Relaxed point defects in TaCu3Te4 (P-43m)

Each is one defect in a periodic cell, named by the atoms that it adds and removes. Nearby atoms may have rearranged, and its site needn't be the most stable one. Unless it was free, the lattice is the bulk crystal's, which may come from another functional.

One Te vacancy (Cu18Ta6Te23, charge +2), relaxed in r2SCAN:
47
Lattice="-5.9621 -5.9621 5.9621 -5.9621 5.9621 5.9621 -5.9621 0 -11.9242" pbc="T T T"
Cu -6.18 -0.216 -8.785
Te -10.375 -1.558 -7.466
Te -7.504 1.545 -7.509
Ta -11.913 -5.891 -5.928
Ta -11.895 0.002 -5.923
Cu -8.933 0.009 -5.949
Ta -5.943 0.022 -5.947
Cu -11.893 2.942 -5.946
Te -13.446 -1.551 -4.403
Te -7.477 -1.518 -4.431
Te -10.36 1.531 -4.401
Cu -11.904 -0.005 -2.964
Cu -5.949 0.019 -2.985
Te -13.452 1.544 -1.553
Te -7.481 -4.417 -1.538
Te -10.378 -1.525 -1.525
Te -4.433 -1.527 -1.539
Te -7.484 1.53 -1.525
Te -10.369 4.446 -1.55
Cu -14.719 -0.206 -0.213
Cu -8.931 -5.931 -0.006
Cu -11.915 -2.966 -0.004
Cu -5.958 -2.973 0.013
Ta -11.898 0.019 0.015
Cu -8.929 0.002 0.009
Ta -5.963 0.001 0.009
Cu -3.005 0.008 -0.014
Cu -11.91 2.998 0
Cu -5.957 2.987 0.006
Te -10.378 -4.408 1.53
Te -13.455 -1.526 1.548
Te -10.371 1.55 1.535
Te -4.423 1.532 1.546
Te -7.507 4.44 1.528
Te -7.49 -1.528 1.551
Cu -11.911 0.022 2.981
Cu -5.944 -0.011 3.003
Te -7.513 -4.507 4.404
Te -10.387 -1.523 4.424
Te -4.518 4.465 4.443
Te -7.466 1.514 4.456
Cu -6.158 -2.877 5.79
Ta -11.92 0.006 5.959
Cu -8.931 -0.011 5.966
Te -7.494 4.435 7.398
Te -10.369 1.53 7.493
Cu -11.929 0.006 8.908

One Te vacancy (Cu18Ta6Te23, charge -2), loosely relaxed in r2SCAN:
47
Lattice="-5.9621 -5.9621 5.9621 -5.9621 5.9621 5.9621 -5.9621 0 -11.9242" pbc="T T T"
Cu -6.034 0.124 -9.08
Te -7.484 1.585 -7.558
Ta -6.032 0.04 -5.983
Cu -8.992 0.09 -6.033
Ta -11.776 5.897 -5.812
Te -7.579 -1.514 -4.488
Te -10.416 1.59 -4.464
Cu -10.291 -4.735 -4.349
Cu -6.018 0 -3.028
Cu -11.98 0.086 -3.032
Te -7.556 -4.4 -1.592
Te -10.438 -1.512 -1.616
Te -4.464 -1.498 -1.573
Te -7.523 1.555 -1.574
Te -10.469 4.566 -1.633
Te -13.513 1.581 -1.539
Cu -6.013 -2.955 -0.051
Ta -11.947 0.037 -0.077
Cu -8.974 0.003 -0.059
Cu -15.039 0.125 -0.094
Cu -11.938 3.053 -0.073
Cu -9.006 -5.924 -0.037
Cu -11.977 -2.912 -0.01
Ta -5.981 0.028 -0.04
Cu -2.934 -0.047 -0.024
Cu -5.983 3.004 -0.036
Te -10.44 -4.393 1.518
Te -7.507 -1.486 1.511
Te -13.548 -1.404 1.453
Te -4.416 1.537 1.457
Te -10.415 1.574 1.464
Te -7.532 4.471 1.489
Cu -11.963 0.04 2.919
Cu -5.958 0.067 2.957
Te -4.428 4.338 4.34
Te -10.43 -1.47 4.402
Te -4.502 -1.483 4.444
Te -7.547 1.57 4.378
Te -7.313 -4.436 4.616
Ta -11.984 0.04 5.926
Ta -6.004 0.06 5.926
Cu -6.019 3.022 5.897
Cu -8.98 0.072 5.961
Te -7.486 -1.473 7.426
Te -10.478 1.55 7.485
Te -7.574 4.326 7.499
Cu -11.951 -0.032 8.972

One Te vacancy (Cu18Ta6Te23, charge +1, atomic moments summing to 0.6 μB), relaxed in r2SCAN:
47
Lattice="-5.9621 -5.9621 5.9621 -5.9621 5.9621 5.9621 -5.9621 0 -11.9242" pbc="T T T"
Cu -6.175 -0.205 -8.774
Te -10.375 -1.546 -7.473
Te -7.499 1.545 -7.495
Ta -11.899 0.003 -5.928
Cu -8.932 0.012 -5.946
Ta -5.944 0.023 -5.946
Cu -11.9 2.957 -5.948
Te -13.443 -1.541 -4.405
Te -7.48 -1.519 -4.426
Te -10.364 1.539 -4.406
Cu -11.898 0.001 -2.964
Cu -5.954 0.013 -2.98
Te -7.488 -4.422 -1.538
Te -10.375 -1.526 -1.524
Te -4.434 -1.522 -1.534
Te -13.434 1.55 -1.546
Te -7.484 1.532 -1.526
Te -10.371 4.451 -1.542
Cu -14.693 -0.211 -0.226
Cu -8.931 -5.937 0.001
Cu -11.912 -2.963 0.003
Cu -5.962 -2.973 0.003
Ta -11.891 0.022 0.017
Cu -8.93 0.006 0.007
Ta -5.961 0.004 0.011
Cu -3.009 0.01 -0.001
Cu -11.906 3.001 0.005
Cu -5.957 2.99 0.002
Te -10.377 -4.411 1.539
Te -13.444 -1.519 1.549
Te -7.485 -1.524 1.547
Te -4.424 1.533 1.545
Te -10.366 1.552 1.54
Te -7.5 4.438 1.528
Cu -11.905 0.025 2.984
Cu -5.949 -0.004 3.002
Te -7.527 -4.478 4.389
Te -10.384 -1.518 4.432
Te -4.462 4.43 4.414
Te -7.471 1.521 4.454
Cu -6.161 -2.858 5.776
Ta -6.024 5.926 5.917
Ta -11.922 0.007 5.961
Cu -8.933 -0.001 5.974
Te -10.381 1.533 7.496
Te -7.521 4.41 7.453
Cu -11.919 0.002 8.91

One Te vacancy (Cu18Ta6Te23, charge -1, atomic moments summing to 0.6 μB), loosely relaxed in r2SCAN:
47
Lattice="-5.9621 -5.9621 5.9621 -5.9621 5.9621 5.9621 -5.9621 0 -11.9242" pbc="T T T"
Cu -6.011 0.032 -9.029
Te -7.482 1.573 -7.581
Ta -6.01 0.046 -6.003
Cu -8.99 0.086 -6.046
Ta -11.835 5.9 -5.871
Te -7.565 -1.485 -4.494
Te -10.421 1.586 -4.465
Cu -10.317 -4.759 -4.36
Cu -6.005 0.013 -3.032
Cu -12.003 0.083 -3.033
Te -7.561 -4.393 -1.593
Te -10.452 -1.484 -1.607
Te -4.463 -1.488 -1.571
Te -7.524 1.559 -1.578
Te -10.441 4.504 -1.597
Te -13.538 1.572 -1.534
Cu -6.024 -2.94 -0.054
Cu -14.984 0.042 -0.058
Ta -11.966 0.044 -0.053
Cu -8.976 0.011 -0.058
Cu -11.97 3.037 -0.056
Cu -8.995 -5.924 -0.035
Cu -11.967 -2.924 -0.037
Ta -5.986 0.038 -0.038
Cu -2.965 0 -0.028
Cu -5.989 3.019 -0.047
Te -10.435 -4.387 1.502
Te -13.51 -1.453 1.486
Te -7.511 -1.475 1.512
Te -10.42 1.576 1.465
Te -4.434 1.564 1.464
Te -7.522 4.481 1.497
Cu -11.954 0.051 2.934
Cu -5.953 0.064 2.957
Te -10.421 -1.46 4.404
Te -4.5 -1.491 4.441
Te -7.543 1.569 4.379
Te -4.436 4.37 4.356
Te -7.333 -4.423 4.589
Ta -11.979 0.049 5.925
Ta -6.002 0.05 5.927
Cu -6.01 3.005 5.903
Cu -8.974 0.07 5.968
Te -7.489 -1.488 7.426
Te -10.469 1.575 7.47
Te -7.57 4.365 7.478
Cu -11.934 -0.001 8.959

One Cu vacancy (Cu17Ta6Te24, charge -1), loosely relaxed in r2SCAN:
47
Lattice="-5.9621 -5.9621 5.9621 -5.9621 5.9621 5.9621 -5.9621 0 -11.9242" pbc="T T T"
Cu -5.978 0.019 -8.959
Te -7.489 1.541 -7.482
Cu -8.942 0.012 -5.964
Ta -5.954 -0.003 -5.974
Cu -11.937 -2.989 -5.928
Te -10.4 -4.477 -4.471
Te -7.48 -1.537 -4.451
Te -13.458 -1.513 -4.402
Te -10.394 1.542 -4.446
Cu -11.906 0.022 -2.97
Cu -5.956 -0.001 -2.996
Te -7.467 -4.447 -1.56
Te -10.371 -1.54 -1.555
Te -10.389 4.451 -1.563
Te -16.371 -1.493 -1.496
Te -4.428 -1.52 -1.531
Te -13.447 1.479 -1.491
Te -7.483 1.528 -1.548
Cu -11.904 -2.967 0.014
Cu -5.961 -2.98 -0.004
Ta -11.905 -0.006 -0.003
Cu -8.943 0.005 -0.018
Ta -5.964 0.002 0
Cu -2.978 0.006 0.01
Ta -0.024 -0.004 0.005
Cu -11.905 2.968 -0.04
Cu -5.961 2.983 -0.003
Te -10.371 -4.447 1.518
Te -13.434 -1.492 1.486
Te -7.496 -1.524 1.527
Te -10.368 1.537 1.527
Te -4.437 1.529 1.539
Te -7.506 4.43 1.518
Te -1.554 -1.547 1.551
Cu -11.891 -0.032 2.955
Cu -5.967 0.001 2.988
Te -7.515 -4.419 4.428
Te -10.375 -1.53 4.446
Te -4.444 -1.53 4.445
Te -7.512 1.516 4.436
Cu -14.895 0.001 5.932
Cu -5.978 2.994 5.94
Ta -11.925 -0.005 5.964
Cu -8.949 0.003 5.989
Ta -5.974 -0.001 5.974
Te -10.413 1.521 7.514
Cu -11.949 -0.024 8.964

One Ta vacancy (Cu18Ta5Te24, charge -5), loosely relaxed in r2SCAN:
47
Lattice="-5.9621 -5.9621 5.9621 -5.9621 5.9621 5.9621 -5.9621 0 -11.9242" pbc="T T T"
Cu -5.97 -0.003 -9.081
Te -7.464 1.495 -7.512
Cu -8.953 0.01 -5.971
Ta -5.965 -0.004 -5.964
Te -10.426 1.574 -4.482
Te -10.342 -4.365 -4.365
Te -13.436 -1.553 -4.448
Te -7.511 -1.541 -4.439
Cu -11.917 0.01 -3.001
Cu -5.964 -0.03 -2.98
Te -16.265 -1.579 -1.611
Te -7.505 1.543 -1.557
Te -10.422 4.459 -1.567
Te -7.506 -4.452 -1.546
Te -10.399 -1.531 -1.539
Te -4.399 -1.497 -1.499
Te -13.457 1.495 -1.515
Cu -11.931 -2.988 0.016
Cu -5.954 -2.985 -0.02
Cu -15.04 0.025 -0.006
Ta -11.925 0.003 0.012
Cu -8.943 0.007 -0.003
Ta -5.976 -0.001 -0.011
Cu -2.825 0.007 -0.008
Cu -11.917 2.979 -0.018
Cu -5.968 2.978 0.015
Cu -8.937 5.916 -0.003
Te -10.372 -4.454 1.537
Te -13.49 -1.504 1.495
Te -7.493 -1.537 1.54
Te -10.379 1.543 1.548
Te -4.416 1.484 1.494
Te -1.615 -1.593 1.607
Te -7.459 4.456 1.567
Cu -11.92 -0.033 2.974
Cu -5.964 0.012 2.989
Te -7.543 -4.364 4.356
Te -10.375 -1.533 4.442
Te -4.449 -1.547 4.439
Te -7.448 1.578 4.465
Cu -5.959 -3.093 5.956
Ta -11.923 0.003 5.974
Cu -8.923 0.019 5.96
Ta -5.965 -0.018 5.961
Cu -5.957 3.2 5.955
Te -10.405 1.507 7.5
Cu -11.901 0.011 9.066

One Ta vacancy (Cu18Ta5Te24, charge -4, atomic moments summing to 0.7 μB), loosely relaxed in r2SCAN:
47
Lattice="-5.9621 -5.9621 5.9621 -5.9621 5.9621 5.9621 -5.9621 0 -11.9242" pbc="T T T"
Cu -5.983 0.012 -9.02
Te -7.483 1.516 -7.493
Cu -8.953 0.006 -5.97
Ta -5.973 0.001 -5.965
Cu -11.91 3.141 -5.97
Te -10.418 1.561 -4.471
Te -10.388 -4.444 -4.412
Te -7.512 -1.547 -4.437
Cu -11.921 0.003 -3.002
Cu -5.967 -0.029 -2.981
Te -7.502 -4.445 -1.552
Te -16.287 -1.547 -1.576
Te -7.501 1.534 -1.551
Te -10.417 4.464 -1.55
Te -10.395 -1.539 -1.541
Te -4.409 -1.501 -1.507
Te -13.446 1.507 -1.526
Cu -11.927 -2.984 0.017
Cu -5.954 -2.985 -0.02
Cu -14.975 0.021 -0.013
Ta -11.921 0.001 0.003
Cu -8.941 -0.001 -0.005
Ta -5.97 -0.001 -0.002
Cu -2.898 0.029 -0.003
Cu -11.917 2.981 -0.014
Cu -5.969 2.984 0.008
Cu -8.94 5.942 -0.002
Te -10.381 -4.448 1.543
Te -13.473 -1.506 1.504
Te -7.492 -1.544 1.537
Te -1.553 -1.511 1.542
Te -10.378 1.536 1.541
Te -4.436 1.508 1.511
Te -7.462 4.465 1.554
Cu -11.914 -0.027 2.973
Cu -5.964 0.007 2.99
Te -7.523 -4.405 4.392
Te -4.444 -1.554 4.436
Te -10.374 -1.538 4.437
Te -7.454 1.568 4.463
Cu -5.954 -3.076 5.954
Ta -11.919 0.007 5.968
Cu -8.927 0.014 5.963
Ta -5.963 -0.027 5.962
Te -7.478 -1.56 7.475
Te -10.403 1.508 7.497
Cu -11.903 0.011 9.036

One interstitial Te atom (Cu18Ta6Te25, charge -2), loosely relaxed in r2SCAN:
49
Lattice="-5.9621 -5.9621 5.9621 -5.9621 5.9621 5.9621 -5.9621 0 -11.9242" pbc="T T T"
Cu -6.046 -0.063 -8.992
Te -7.462 1.521 -7.525
Cu -8.926 0.024 -5.99
Ta -5.869 0.005 -6.047
Cu -11.901 2.996 -5.941
Te -10.937 -4.243 -4.578
Te -7.411 -1.455 -4.511
Te -10.373 1.516 -4.437
Cu -11.92 0.009 -2.977
Cu -5.927 0.015 -2.994
Te -13.391 1.625 -1.672
Te -10.286 4.47 -1.666
Te -10.365 -1.458 -1.56
Te -4.446 -1.559 -1.514
Te -16.304 -1.522 -1.476
Te -7.459 1.51 -1.538
Te -7.367 -4.303 -1.056
Cu -15.121 0.31 -0.152
Cu -11.736 -3.034 -0.132
Ta -0.178 -0.031 -0.1
Cu -11.817 3.011 -0.094
Cu -5.876 2.966 -0.068
Cu -8.936 0.012 0.003
Ta -5.952 0.005 0.015
Cu -3.015 -0.001 -0.039
Cu -8.88 5.851 0.058
Ta -12.153 -0.017 0.169
Cu -5.761 -2.896 0.318
Te -10.312 -4.492 1.498
Te -10.321 1.531 1.498
Te -4.37 1.549 1.512
Te -7.424 4.311 1.536
Te -13.195 -2.035 1.594
Te -7.481 -1.459 1.601
Te -13.992 1.177 1.975
Cu -5.937 0.089 2.971
Cu -11.899 0.009 3.072
Te -7.631 -4.507 4.222
Te -10.304 -1.484 4.432
Te -4.453 -1.487 4.395
Te -7.475 1.591 4.417
Cu -6.291 -2.86 5.671
Ta -5.965 0.033 5.952
Cu -8.92 0.094 5.963
Ta -11.809 -0.036 6.089
Te -7.534 -1.46 7.46
Te -7.574 4.382 7.469
Te -10.267 1.491 7.669
Cu -11.897 -0.083 8.949

One interstitial Te atom (Cu18Ta6Te25, charge -1, atomic moments summing to 0.7 μB), loosely relaxed in r2SCAN:
49
Lattice="-5.9621 -5.9621 5.9621 -5.9621 5.9621 5.9621 -5.9621 0 -11.9242" pbc="T T T"
Cu -6.049 -0.042 -8.991
Te -7.449 1.552 -7.516
Cu -8.92 0.048 -6.005
Ta -5.869 0.017 -6.042
Cu -11.905 2.994 -5.929
Te -10.92 -4.23 -4.569
Te -7.42 -1.433 -4.508
Te -10.366 1.521 -4.441
Cu -11.912 0.004 -2.989
Cu -5.933 0.028 -2.991
Te -13.39 1.597 -1.666
Te -10.301 4.472 -1.663
Te -10.353 -1.478 -1.583
Te -4.46 -1.558 -1.527
Te -16.308 -1.518 -1.467
Te -7.474 1.511 -1.536
Te -7.379 -4.35 -1.094
Cu -15.142 0.339 -0.177
Cu -11.702 -3.031 -0.1
Ta -0.173 -0.026 -0.082
Cu -11.84 3.021 -0.086
Cu -8.953 -0.001 -0.01
Ta -5.96 -0.001 0.012
Cu -3.032 -0.014 -0.037
Cu -5.9 2.952 -0.049
Ta -12.066 -0.014 0.127
Cu -8.881 5.831 0.057
Cu -5.78 -2.909 0.27
Te -10.293 -4.506 1.507
Te -1.616 -1.572 1.512
Te -10.323 1.532 1.498
Te -4.388 1.535 1.516
Te -13.142 -1.957 1.623
Te -7.487 -1.477 1.588
Te -7.424 4.312 1.559
Te -13.992 1.2 1.943
Cu -5.946 0.071 2.978
Cu -11.879 -0.017 3.056
Te -7.635 -4.515 4.247
Te -4.449 -1.489 4.401
Te -7.478 1.589 4.423
Te -10.309 -1.5 4.452
Cu -6.285 -2.859 5.675
Ta -5.963 0.034 5.952
Cu -8.923 0.091 5.962
Ta -11.816 -0.05 6.109
Te -7.536 -1.467 7.463
Te -10.286 1.495 7.658
Cu -11.895 -0.076 8.964

One interstitial Cu atom (Cu19Ta6Te24, charge +1), relaxed in r2SCAN:
49
Lattice="-5.9621 -5.9621 5.9621 -5.9621 5.9621 5.9621 -5.9621 0 -11.9242" pbc="T T T"
Te -7.486 -1.52 -10.391
Cu -5.96 -0.016 -8.925
Te -7.499 1.507 -7.485
Cu -8.955 -0.011 -5.963
Ta -11.918 -5.947 -5.947
Ta -5.983 -0.025 -5.936
Te -10.403 -4.397 -4.386
Te -7.536 -1.53 -4.38
Te -10.388 1.533 -4.438
Cu -11.892 -0.033 -3.01
Cu -5.955 -0.006 -2.967
Te -13.437 1.503 -1.583
Te -7.539 -4.408 -1.52
Te -16.33 -1.486 -1.512
Te -10.378 -1.544 -1.546
Te -4.416 -1.521 -1.532
Te -7.49 1.535 -1.541
Te -10.424 4.402 -1.494
Cu -11.891 -3.01 -0.029
Cu -5.95 -2.968 -0.009
Cu -14.854 0.036 0.043
Ta -11.917 -0.025 -0.011
Cu -8.915 -0.024 -0.034
Ta -5.956 0.006 0.003
Cu -2.978 0.011 0.003
Cu -11.968 2.926 0.04
Cu -5.958 2.992 -0.013
Cu -8.954 5.941 0.012
Te -10.393 -4.449 1.54
Te -13.444 -1.594 1.514
Te -7.487 -1.529 1.533
Te -10.346 1.501 1.513
Te -4.424 1.547 1.524
Te -7.48 4.437 1.536
Cu -13.588 1.657 1.678
Cu -11.97 0.022 2.929
Cu -5.956 0.012 2.972
Te -7.488 -4.429 4.437
Te -10.419 -1.495 4.399
Te -4.434 -1.522 4.419
Te -7.485 1.543 4.42
Cu -8.941 0.008 5.943
Cu -5.963 -2.964 5.953
Ta -11.934 0.009 5.954
Ta -5.969 0.005 5.955
Cu -5.956 2.997 5.956
Te -7.508 -1.528 7.486
Te -10.391 1.53 7.476
Cu -11.918 0.016 8.943

One interstitial Ta atom (Cu18Ta7Te24, charge +5), relaxed in r2SCAN:
49
Lattice="-5.9621 -5.9621 5.9621 -5.9621 5.9621 5.9621 -5.9621 0 -11.9242" pbc="T T T"
Cu -6.073 -0.153 -8.837
Te -7.54 1.489 -7.464
Cu -11.825 -3.009 -5.962
Ta -8.944 -2.985 -5.959
Cu -8.936 -0.153 -5.965
Ta -5.953 -0.001 -5.954
Cu -11.84 2.967 -5.999
Te -10.34 1.487 -4.463
Te -10.393 -4.462 -4.239
Te -7.465 -1.547 -4.233
Cu -11.816 -0.141 -3.084
Cu -5.878 0.121 -2.883
Te -13.463 1.507 -1.726
Te -7.522 -4.419 -1.499
Te -16.318 -1.493 -1.549
Te -10.423 -1.544 -1.453
Te -4.407 -1.522 -1.543
Te -7.519 1.567 -1.521
Te -10.385 4.404 -1.469
Cu -8.932 -5.955 0.04
Cu -12.004 -2.989 0.03
Cu -5.961 -2.961 -0.003
Ta -11.944 0.005 0.039
Cu -8.937 0.022 0.002
Ta -5.962 0.006 -0.003
Cu -2.979 0.014 -0.008
Cu -14.905 0.096 0.001
Cu -12.02 2.956 -0.004
Cu -5.958 3.006 -0.004
Te -10.411 -4.418 1.506
Te -13.491 -1.495 1.549
Te -7.514 -1.521 1.539
Te -10.411 1.523 1.53
Te -4.397 1.565 1.509
Te -7.484 4.438 1.563
Cu -6.031 0.118 2.875
Cu -11.945 0.025 3.009
Te -4.451 -1.549 4.234
Te -7.47 -4.436 4.429
Te -10.394 -1.52 4.399
Te -7.467 1.537 4.447
Cu -8.946 0.006 5.924
Ta -11.924 -0.004 5.963
Ta -5.969 -0.006 5.957
Te -7.498 -1.563 7.437
Te -7.462 4.407 7.415
Te -10.361 1.543 7.458
Cu -11.897 0.029 8.912
Ta -11.912 -0.002 11.889

One interstitial Ta atom (Cu18Ta7Te24, charge +3), loosely relaxed in r2SCAN:
49
Lattice="-5.9621 -5.9621 5.9621 -5.9621 5.9621 5.9621 -5.9621 0 -11.9242" pbc="T T T"
Te -7.505 -1.508 -10.372
Cu -5.976 -0.005 -8.922
Te -7.508 1.529 -7.473
Cu -8.968 -0.006 -5.964
Ta -5.961 0.014 -5.952
Cu -2.989 0 -5.932
Cu -11.926 2.987 -5.931
Te -10.402 -4.397 -4.395
Te -7.514 -1.524 -4.393
Te -10.389 1.531 -4.409
Cu -11.881 -0.06 -2.995
Cu -5.959 0.014 -2.95
Te -10.306 -1.651 -1.654
Te -7.521 -4.388 -1.511
Te -4.423 -1.504 -1.524
Te -13.483 1.53 -1.491
Te -7.517 1.549 -1.533
Te -10.38 4.457 -1.529
Ta -11.816 -0.141 -0.12
Cu -8.944 -0.073 -0.087
Cu -11.887 -2.987 -0.046
Cu -5.941 -2.946 0.005
Cu -14.99 -0.048 -0.038
Ta -5.974 0.021 0.015
Cu -2.997 0.023 0.018
Ta -0.032 -0.006 -0.003
Cu -11.882 3.029 -0.028
Cu -5.98 2.995 0.006
Te -10.408 -4.422 1.543
Te -7.507 -1.517 1.539
Ta -13.384 1.438 1.458
Te -10.417 1.515 1.538
Te -4.444 1.553 1.538
Te -13.482 -1.495 1.566
Te -7.501 4.455 1.555
Cu -5.98 0.03 2.988
Cu -11.884 -0.026 3.061
Te -4.44 -1.505 4.414
Te -7.501 1.56 4.444
Te -4.473 4.425 4.404
Te -7.503 -4.41 4.459
Te -10.374 -1.534 4.458
Cu -5.954 -2.95 5.945
Ta -11.911 -0.005 5.992
Cu -8.939 0.029 5.964
Ta -5.975 0.013 5.966
Te -7.508 -1.531 7.495
Te -10.399 1.549 7.497
Cu -11.94 0.049 8.95

One interstitial Ta atom (Cu18Ta7Te24, charge +4, atomic moments summing to 0.7 μB), relaxed in r2SCAN:
49
Lattice="-5.9621 -5.9621 5.9621 -5.9621 5.9621 5.9621 -5.9621 0 -11.9242" pbc="T T T"
Cu -6.095 -0.167 -8.826
Te -7.545 1.485 -7.458
Cu -11.816 -3.005 -5.966
Ta -8.944 -2.993 -5.959
Cu -8.937 -0.161 -5.964
Cu -11.84 2.97 -5.995
Ta -5.953 0.004 -5.946
Te -10.333 1.483 -4.471
Te -10.426 -4.486 -4.238
Te -7.448 -1.525 -4.231
Cu -11.8 -0.151 -3.097
Cu -5.86 0.133 -2.875
Te -13.428 1.486 -1.723
Te -7.514 -4.427 -1.504
Te -10.412 -1.555 -1.462
Te -16.314 -1.489 -1.544
Te -4.406 -1.517 -1.533
Te -7.511 1.567 -1.52
Te -10.391 4.401 -1.464
Cu -8.932 -5.956 0.038
Cu -12.001 -2.988 0.025
Cu -5.96 -2.962 -0.004
Ta -11.933 -0.007 0.033
Cu -8.937 0.021 -0.004
Ta -5.962 0.01 -0.002
Cu -2.98 0.017 -0.001
Cu -14.905 0.101 0.001
Cu -12.028 2.96 0.001
Cu -5.957 3.007 -0.004
Te -10.403 -4.406 1.504
Te -13.495 -1.494 1.542
Te -7.515 -1.519 1.529
Te -10.411 1.53 1.519
Te -4.406 1.566 1.512
Te -7.483 4.441 1.559
Cu -6.049 0.125 2.868
Cu -11.937 0.027 3.003
Te -4.468 -1.526 4.234
Te -7.471 -4.428 4.44
Te -10.395 -1.517 4.403
Te -7.472 1.548 4.449
Cu -8.946 0.006 5.926
Ta -5.969 0 5.95
Ta -5.959 5.95 5.933
Ta -11.924 -0.003 5.963
Te -7.491 -1.566 7.43
Te -7.475 4.395 7.419
Te -10.368 1.538 7.462
Cu -11.906 0.032 8.919

One interstitial Ta atom (Cu18Ta7Te24, charge +2, atomic moments summing to 0.7 μB), loosely relaxed in r2SCAN:
49
Lattice="-5.9621 -5.9621 5.9621 -5.9621 5.9621 5.9621 -5.9621 0 -11.9242" pbc="T T T"
Te -7.498 -1.508 -10.375
Cu -5.974 0.002 -8.93
Te -7.501 1.534 -7.482
Cu -8.953 -0.002 -5.963
Ta -5.965 0.012 -5.957
Cu -11.926 2.984 -5.933
Te -10.414 -4.385 -4.4
Te -7.497 -1.534 -4.404
Te -10.386 1.526 -4.408
Cu -11.88 -0.065 -2.98
Cu -5.96 0.012 -2.963
Te -10.305 -1.652 -1.639
Te -7.501 -4.384 -1.518
Te -4.426 -1.504 -1.523
Te -13.467 1.546 -1.51
Te -7.522 1.537 -1.53
Te -10.373 4.47 -1.544
Cu -11.879 -2.991 -0.052
Ta -11.838 -0.119 -0.099
Cu -8.97 -0.06 -0.062
Cu -11.869 3.041 -0.058
Cu -8.943 -5.955 0.014
Cu -5.944 -2.948 0.01
Cu -14.988 -0.046 -0.043
Ta -5.979 0.018 0.016
Cu -2.997 0.02 0.019
Ta -0.024 -0.007 -0.002
Cu -5.987 2.989 0.007
Te -10.403 -4.423 1.536
Te -7.511 -1.514 1.541
Ta -13.4 1.456 1.472
Te -10.43 1.543 1.549
Te -4.446 1.551 1.54
Te -7.506 4.455 1.548
Te -13.471 -1.528 1.56
Cu -5.98 0.029 2.992
Cu -11.877 -0.055 3.057
Te -4.441 -1.502 4.421
Te -7.504 1.555 4.449
Te -4.474 4.425 4.407
Te -7.501 -4.416 4.458
Te -10.373 -1.541 4.471
Cu -5.964 -2.949 5.946
Ta -11.921 -0.008 5.986
Cu -8.941 0.023 5.976
Ta -5.976 0.013 5.973
Te -7.506 -1.53 7.505
Te -10.406 1.544 7.499
Cu -11.945 0.033 8.951

Te in place of one Cu atom (Cu17Ta6Te25, charge +3), loosely relaxed in r2SCAN:
48
Lattice="-5.9621 -5.9621 5.9621 -5.9621 5.9621 5.9621 -5.9621 0 -11.9242" pbc="T T T"
Cu -6.137 -0.062 -8.908
Te -7.519 1.576 -7.444
Cu -8.948 -0.024 -5.958
Ta -5.953 -0.003 -5.977
Te -7.461 -1.572 -4.46
Te -10.38 1.586 -4.476
Te -13.466 -1.491 -4.357
Te -10.803 -4.314 -4.345
Cu -11.75 -0.066 -3.02
Cu -5.943 -0.036 -3.009
Te -4.442 -1.559 -1.551
Te -10.187 -1.544 -1.583
Te -7.433 1.536 -1.583
Te -13.08 1.603 -1.608
Te -10.388 4.464 -1.613
Cu -11.726 -3.025 -0.109
Cu -5.96 -2.985 -0.008
Ta -11.615 -0.011 0.004
Cu -8.806 0.011 -0.015
Ta -5.96 -0.017 -0.001
Cu -3.109 0.013 0.004
Ta -0.307 0.005 -0.006
Cu -5.963 2.991 -0.004
Te -14.907 -0.039 0.054
Cu -11.756 3.014 0.054
Te -10.344 -4.483 1.516
Te -7.472 -1.559 1.545
Te -10.183 1.567 1.532
Te -7.558 4.439 1.464
Te -1.727 -1.545 1.572
Te -4.48 1.543 1.567
Te -12.955 -1.659 1.656
Cu -5.973 -0.018 2.996
Cu -11.7 0.083 3.02
Te -4.907 4.342 4.309
Te -7.694 -4.39 4.409
Te -4.464 -1.552 4.449
Te -13.392 1.524 4.355
Te -7.541 1.49 4.429
Te -10.321 -1.533 4.496
Cu -6.136 -2.926 5.882
Cu -14.894 0.032 5.861
Ta -11.922 -0.007 5.958
Cu -8.953 0.031 6.042
Ta -5.982 0.009 5.974
Cu -6.154 2.951 6.046
Te -10.438 1.534 7.545
Cu -12.124 0.104 8.89

Te in place of one Cu atom (Cu17Ta6Te25, charge +1), loosely relaxed in r2SCAN:
48
Lattice="-5.9621 -5.9621 5.9621 -5.9621 5.9621 5.9621 -5.9621 0 -11.9242" pbc="T T T"
Cu -5.974 0.004 -8.916
Te -7.506 1.532 -7.478
Cu -8.937 -0.014 -5.972
Ta -5.959 0 -5.943
Te -10.371 1.529 -4.467
Te -7.494 -1.533 -4.419
Te -10.626 -4.138 -4.161
Cu -11.908 0.009 -3.024
Cu -5.967 0.002 -2.97
Te -13.243 1.801 -1.805
Te -7.491 -4.429 -1.546
Te -10.445 -1.464 -1.486
Te -4.427 -1.536 -1.547
Te -7.508 1.51 -1.509
Te -10.39 4.448 -1.531
Cu -8.94 -5.947 -0.015
Cu -11.894 -3.009 -0.02
Cu -5.961 -2.979 -0.007
Ta -17.747 -0.001 -0.014
Ta -12.071 0.017 0.004
Cu -8.954 0.004 0.032
Ta -5.963 -0.022 -0.001
Cu -2.967 0.003 -0.037
Cu -11.925 3.009 0.002
Cu -5.962 2.981 -0.005
Te -14.904 -0.058 0.095
Te -10.379 -4.44 1.545
Te -7.497 -1.542 1.539
Te -10.453 1.502 1.501
Te -4.415 1.515 1.501
Te -7.533 4.428 1.497
Te -13.188 -1.82 1.815
Cu -11.894 0 3.028
Cu -5.956 0.004 2.959
Te -4.66 4.166 4.138
Te -7.433 -4.464 4.45
Te -4.426 -1.524 4.406
Te -7.502 1.526 4.407
Te -10.356 -1.532 4.459
Cu -5.959 -2.946 5.931
Ta -5.967 0.004 5.936
Ta -11.929 -0.004 5.96
Cu -8.942 0.017 5.968
Cu -5.972 2.959 5.954
Te -7.439 4.481 7.437
Te -7.495 -1.518 7.484
Te -10.394 1.532 7.494
Cu -11.953 -0.002 8.888
